Relaxed surfaces of FeGa2S4 (P-3m1)

Miller indices refer to the conventional cell with roughly a = 3.7 Å, c = 12.1 Å. A slab's termination, or an adsorbate's site, needn't be the most stable one. Unless it was free, the lattice is the bulk crystal's, which may come from another functional.

A (0001) slab (4 Fe, 8 Ga and 16 S atoms), relaxed in r2SCAN+rVV10:
28
Lattice="3.6346 0 0 0 12.6175 0 0 0 23.1558" pbc="T T F"
S 0 2.106 7.081
S 1.817 5.282 7.067
S 0 8.414 7.081
S 1.817 11.591 7.067
Ga 1.817 1.064 8.117
Ga 0 4.217 8.061
Ga 1.817 7.373 8.117
Ga 0 10.526 8.061
S 1.817 1.089 10.316
S 0 4.231 10.259
S 1.817 7.397 10.316
S 0 10.539 10.259
Fe 1.817 3.243 11.577
Fe 0 6.269 11.579
Fe 1.817 9.551 11.577
Fe 0 12.577 11.579
S 0 2.114 12.84
S 0 8.423 12.84
S 1.817 5.281 12.897
S 1.817 11.589 12.897
Ga 0 2.139 15.039
Ga 0 8.447 15.039
Ga 1.817 5.294 15.095
Ga 1.817 11.603 15.095
S 1.817 1.097 16.075
S 0 4.229 16.089
S 1.817 7.406 16.075
S 0 10.538 16.089
